Relaxed surfaces of NiZnP2S6 (C2)

Miller indices refer to the conventional cell with roughly a = 5.9 Å, b = 10.2 Å, c = 6.7 Å, beta = 107.0°. A slab's termination, or an adsorbate's site, needn't be the most stable one. Unless it was free, the lattice is the bulk crystal's, which may come from another functional.

A (001) slab (2 Ni, 4 P, 12 S and 2 Zn atoms), relaxed in r2SCAN+rVV10:
20
Lattice="5.8759 0 0 -2.938 5.0889 0 0 0 23.52" pbc="T T F"
S -0.029 0.053 6.986
S 2.98 1.681 6.985
S -0.053 3.351 6.986
P -0.993 5.088 7.468
Ni 4.884 1.698 8.549
Zn 1.948 3.388 8.547
P 1.941 0.001 9.643
S 3.921 0.056 10.114
S 0.908 1.688 10.113
S 3.94 3.351 10.119
S 1.932 0.056 13.406
S -0.931 1.688 13.407
S 1.913 3.351 13.401
P 3.912 0.001 13.877
Ni 0.969 1.698 14.972
Zn 3.905 3.388 14.973
P 0.97 5.088 16.052
S 0.006 0.053 16.534
S 2.873 1.681 16.535
S 0.03 3.351 16.534

A (011) slab (8 Ni, 16 P, 48 S and 8 Zn atoms), relaxed in r2SCAN+rVV10 with the first 36 atoms held:
80
Lattice="5.8759 0 0 -1.9739 24.054 0 0 0 26.5861" pbc="T T F"
Ni 1.951 0.546 11.016
P 0.968 10.555 11
Ni 3.902 12.573 11.016
P 2.919 22.582 11
S 1.008 2.777 11.462
S 1.907 8.829 11.523
S 2.959 14.804 11.462
S 3.858 20.856 11.523
S 3.852 1.367 12.345
S -0.073 13.394 12.345
S 4.939 7.423 12.413
S 1.014 19.45 12.413
Zn 3.902 9.693 12.83
P 0.96 11.715 12.843
Zn -0.023 21.72 12.83
P 2.911 23.742 12.843
S 2.94 12.012 13.214
S -0.985 24.039 13.214
S 1.927 6.043 13.284
S 3.878 18.07 13.284
P 3.906 6.248 13.712
Ni 0.964 8.266 13.728
P -0.019 18.275 13.712
Ni 2.915 20.293 13.728
S 4.845 4.523 14.234
S 0.021 10.498 14.173
S 0.92 16.55 14.234
S 1.972 22.525 14.173
S 2.001 3.117 15.124
S 2.865 9.088 15.057
S 3.952 15.144 15.124
S -1.06 21.115 15.057
Zn 0.964 5.386 15.541
Zn 2.915 17.413 15.541
P 3.898 7.408 15.554
P -0.027 19.435 15.554
S 3.355 3.962 7.145
S -0.57 15.989 7.145
S 0.208 2.668 7.597
S 2.159 14.695 7.597
P 2.12 2.868 8.28
P 4.071 14.895 8.28
Ni 4.938 4.229 8.671
Ni 1.013 16.256 8.671
S 2.979 1.123 8.906
S -0.946 13.15 8.906
S 0.634 5.532 9.547
S 2.585 17.559 9.547
S 2.018 11.73 9.7
S -1.907 23.757 9.7
P 1.854 4.045 10.097
P 3.805 16.072 10.097
Zn 4.925 1.979 10.171
Zn 1 14.006 10.171
S 3.789 4.551 10.533
S -0.136 16.578 10.533
S 4.873 10.334 10.566
S 0.949 22.361 10.566
S 4.973 1.628 15.858
S -0.01 7.716 15.94
S 1.048 13.655 15.858
S 1.941 19.743 15.94
P 1.043 1.873 16.436
Ni 3.86 3.97 16.385
P 2.994 13.9 16.436
Ni -0.065 15.997 16.385
S 2.933 6.193 16.878
S -0.992 18.22 16.878
S 2.067 0.233 17.004
S 4.018 12.26 17.004
S -0.187 4.733 17.696
S 1.764 16.76 17.696
Zn 3.841 1.522 17.964
Zn -0.084 13.549 17.964
P 0.787 3.031 18.276
P 2.738 15.058 18.276
S 2.713 3.467 18.779
S -1.212 15.494 18.779
S 5.635 1.817 19.514
S 1.71 13.844 19.514
